Relaxed surfaces of LuBi3O6 (Pc)

Miller indices refer to the conventional cell with roughly a = 5.7 Å, b = 8.2 Å, c = 7.1 Å, beta = 110.2°. A slab's termination, or an adsorbate's site, needn't be the most stable one. Unless it was free, the lattice is the bulk crystal's, which may come from another functional.

A (010) slab (12 Bi, 4 Lu and 24 O atoms), relaxed in r2SCAN:
40
Lattice="5.733 0 0 -2.447 6.6327 0 0 0 31.0373" pbc="T T F"
O 2.858 4.753 7.792
Bi 1.046 5.65 7.901
O 0.037 4.157 8.974
Bi -0.346 1.871 9.158
O 1.49 0.275 9.282
Lu 3.839 4.888 9.64
O 1.854 6.457 9.762
O 3.536 2.688 10.007
Bi 2.503 0.932 10.977
O 0.409 2.009 11.151
O -0.708 5.259 11.644
Bi 1.268 4.291 11.873
O 2.264 6.043 12.926
Lu 5.067 1.643 13.195
O 3.228 3.096 13.186
O 0.438 3.551 13.648
O 1.243 0.871 13.844
Bi -1.587 5.261 13.758
Bi 2.233 2.476 14.979
O 4.155 1.434 15.196
O 2.931 4.751 15.841
Bi 1.01 5.792 16.058
O 0.019 4.187 17.194
Bi -0.363 1.945 17.28
O 1.662 0.235 17.389
Lu 3.843 4.96 17.842
O 2.004 6.413 17.851
O 3.488 2.727 18.112
Bi 2.491 0.974 19.165
O 0.515 1.942 19.393
O -0.815 5.325 19.887
Bi 1.28 4.248 20.06
O 2.312 6.004 21.03
O 3.077 3.141 21.275
Lu 5.062 1.572 21.398
O 0.267 3.591 21.755
Bi -1.57 5.187 21.879
O 1.26 0.841 22.063
Bi 2.269 2.333 23.136
O 4.081 1.436 23.246

A (011) slab (18 Bi, 6 Lu and 36 O atoms), relaxed in r2SCAN with the first 26 atoms held:
60
Lattice="5.733 0 0 -2.447 10.5425 0 0 0 31.1606" pbc="T T F"
Bi -0.397 3.03 12.776
Bi -1.621 7.848 13.142
Bi 2.454 0.95 13.229
O 2.237 8.988 13.238
O 3.461 2.886 13.91
O 2.931 5.949 14.059
O 0.47 1.375 14.159
O 0.009 4.54 14.417
Bi 1 6.406 15.009
O -1.214 9.139 14.961
Lu 2.629 10.178 15.137
Lu 3.853 4.496 15.47
O 3.212 0.563 16.213
O 1.708 8.495 16.265
Bi 1.23 2.356 16.358
O 1.988 5.355 16.601
O -0.803 6.058 16.69
O 0.42 0.503 16.92
Bi -0.224 9.329 16.909
O 4.979 3.176 16.968
Bi 2.889 7.202 17.931
Bi 4.112 1.478 18.298
O 2.237 2.618 18.394
Bi 0.007 5.122 18.385
O 1.014 7.059 19.066
O 0.484 10.122 19.215
Bi -0.754 9.3 7.966
Bi 0.58 3.775 8.11
O 4.567 4.792 8.233
O 3.238 9.441 9.019
O -0.181 2.09 9.104
O 2.406 0.305 9.188
O 0.005 7.829 9.208
O 1.107 4.814 9.847
Bi 3.463 2.325 9.86
Lu -0.851 5.997 10.011
Lu 0.548 0.401 10.423
Bi 1.205 8.615 11.026
O 4.007 4.194 11.11
O 3.138 6.85 11.138
O 4.407 1.21 11.429
O 1.7 1.961 11.564
O 0.395 6.774 11.749
Bi 2.1 5.126 11.819
O -0.742 9.583 11.842
O 3.186 8.832 19.388
O 3.806 5.561 19.53
Bi 1.016 0.124 20.053
O 4.295 2.506 20.315
Lu 2.411 3.631 20.462
Lu 1.42 8.692 20.591
O 0.463 4.511 21.202
O 1.474 1.965 21.404
Bi -1.2 6.085 21.501
O -0.557 9.292 21.589
O 2.523 10.351 21.793
Bi -0.406 2.748 22.096
O 2.692 7.547 22.111
O 3.515 4.459 22.165
Bi -2.095 9.163 23.013

A (102) slab (30 Bi, 10 Lu and 60 O atoms), relaxed in r2SCAN with the first 30 atoms held:
100
Lattice="8.1947 0 0 0 15.4131 0 0 0 26.4556" pbc="T T F"
Bi 7.757 1.798 11.394
O 0.183 7.288 11.434
Bi 0.438 9.504 11.394
O 8.011 14.994 11.434
Bi 3.559 0.945 12.649
O 3.801 3.13 12.554
Bi 4.636 8.651 12.649
O 4.393 10.836 12.554
O 5.964 6.555 12.855
O 2.231 14.262 12.855
Lu 1.784 3.883 13.115
Lu 6.41 11.589 13.115
O 2.481 5.929 13.215
O 5.714 13.635 13.215
O 6.68 1.955 13.405
O 1.515 9.662 13.405
Bi 5.855 3.988 13.497
Bi 2.34 11.695 13.497
O 1.74 1.589 13.595
O 6.454 9.296 13.595
O 8.011 4.756 13.901
Bi 7.757 6.973 13.861
O 0.183 12.463 13.901
Bi 0.438 14.679 13.861
O 4.393 0.598 15.021
O 3.801 8.305 15.021
Bi 3.559 6.12 15.116
Bi 4.636 13.826 15.116
O 2.231 4.024 15.322
O 5.964 11.73 15.322
Bi 3.643 5.813 7.851
Bi 4.552 13.519 7.851
O 4.355 0.292 7.984
O 3.84 7.998 7.984
O 5.626 3.092 8.28
O 2.49 3.841 8.298
O 2.569 10.799 8.28
O 5.704 11.548 8.298
Lu 6.334 1.146 8.425
Lu 1.861 8.853 8.425
Bi 2.274 0.975 8.47
Bi 5.921 8.682 8.47
O 6.742 6.785 8.602
O 1.453 14.492 8.602
O 1.755 6.491 8.678
O 6.44 14.197 8.678
Bi 0.578 4.278 8.909
Bi 7.617 11.984 8.909
O 0.11 2.031 9.071
O 8.085 9.738 9.071
O 4.394 5.565 9.836
O 3.801 13.272 9.836
Bi 4.552 3.349 10.057
Bi 3.643 11.055 10.057
O 5.929 1.237 10.507
O 2.266 8.944 10.507
O 2.562 0.711 10.617
Lu 6.412 6.305 10.641
O 5.633 8.418 10.617
Lu 1.783 14.012 10.641
O 1.293 4.502 10.968
Bi 2.257 6.511 11.038
O 6.901 12.209 10.968
Bi 5.938 14.217 11.038
O 6.343 4.079 11.192
O 1.851 11.785 11.192
Lu 6.362 1.378 15.626
Lu 1.833 9.085 15.626
O 6.569 7.184 15.734
O 1.625 14.891 15.734
O 5.434 3.303 15.787
O 2.761 11.009 15.787
Bi 2.441 1.616 15.93
Bi 5.753 9.323 15.93
O 1.823 6.833 16.22
O 6.371 14.54 16.22
Bi 0.456 4.519 16.433
Bi 7.738 12.225 16.433
O 0.208 2.242 16.458
O 7.986 9.948 16.458
O 4.302 5.932 17.484
O 3.892 13.639 17.484
O 6.119 1.542 17.84
Bi 4.963 3.52 17.836
Lu 6.348 6.629 17.764
O 2.076 9.248 17.84
Bi 3.232 11.226 17.836
Lu 1.847 14.335 17.764
O 2.157 1.028 18.13
O 6.037 8.735 18.13
O 1.672 4.607 18.156
O 6.523 12.313 18.156
O 6.707 4.513 18.256
O 1.488 12.22 18.256
Bi 2.307 6.596 18.39
Bi 5.888 14.302 18.39
O 0.126 7.288 18.525
O 8.069 14.994 18.525
Bi 0.072 1.686 18.615
Bi 8.122 9.392 18.615

A (111) slab (24 Bi, 8 Lu and 48 O atoms), relaxed in r2SCAN with the first 33 atoms held:
80
Lattice="10.001 0 0 -4.6891 9.4296 0 0 0 27.8767" pbc="T T F"
Bi 3.622 6.891 11.54
O 3.803 2.902 11.579
O 2.542 9.309 11.563
O 0.184 4.743 11.709
Bi 1.444 2.414 11.775
Bi -1.749 3.971 11.971
Bi 0.239 7.1 12.511
O -1.818 6.529 12.757
Lu -2.851 8.631 12.84
O 4.892 8.251 12.933
O 6.032 2.065 13.006
O -0.67 9.045 12.993
Lu 4.928 4.132 13.053
Bi 8.236 0.569 13.27
O 3.274 5.505 13.3
O 1.326 1.142 13.648
O -1.444 3.768 14.228
Bi 1.822 4.493 14.597
O 5.894 5.355 14.733
O 2.087 8.917 14.659
Bi 5.025 0.801 14.844
O 3.945 3.219 14.867
O 0.517 6.241 14.884
O -3.102 8.082 15.014
Bi -1.843 5.753 15.079
Bi 4.965 7.31 15.275
Bi 1.642 1.009 15.815
O 9.586 0.438 16.061
Lu 8.553 2.54 16.144
O 6.295 2.16 16.238
O 0.733 2.954 16.297
O 2.746 5.404 16.31
Lu 1.641 7.471 16.357
O 0.71 6.272 7.681
Bi 3.672 6.982 8.064
Bi 7.364 3.317 8.217
O 8.934 2.012 8.293
O 5.613 5.71 8.325
Bi 0.227 8.182 8.285
O -2.237 8.133 8.422
O 2.377 8.697 8.636
Bi 1.797 0.69 8.738
O 3.739 1.41 8.904
Bi 3.816 3.572 9.475
O -1.679 4.732 9.457
Lu 0.552 5.169 9.472
O 1.7 3.248 9.565
O 2.814 5.728 9.553
O 4.79 8.071 9.616
Bi -3.231 6.644 9.733
Lu 8.329 0.622 9.761
O 6.611 2.222 9.909
O 0.104 7.259 10.258
O 1.699 0.425 10.903
Bi 5.226 1.044 11.262
O 5.261 5.529 11.401
O -0.832 2.006 11.502
Bi 4.736 4.047 16.605
O 0.255 9.106 16.784
O -1.775 4.474 17.072
O 5.3 7.194 17.479
O 3.397 2.755 17.79
O 1.848 0.098 18.118
O 2.646 8.627 18.083
Bi 6.141 1.114 18.188
O 8.162 1.895 18.239
Bi 1.609 4.094 18.337
O 0.766 6.646 18.263
Bi -1.299 7.698 18.275
Bi 4.88 9.255 18.436
O 6.007 3.905 19.118
Bi -1.948 4.166 19.168
Lu 2.937 1.368 19.329
O 3.159 5.432 19.326
Lu 5.329 6.047 19.26
O -2.515 6.29 19.531
O -0.551 9.016 19.701
Bi 2.229 7.267 19.847
O 1.438 2.645 19.893
O 4.383 7.759 20.125
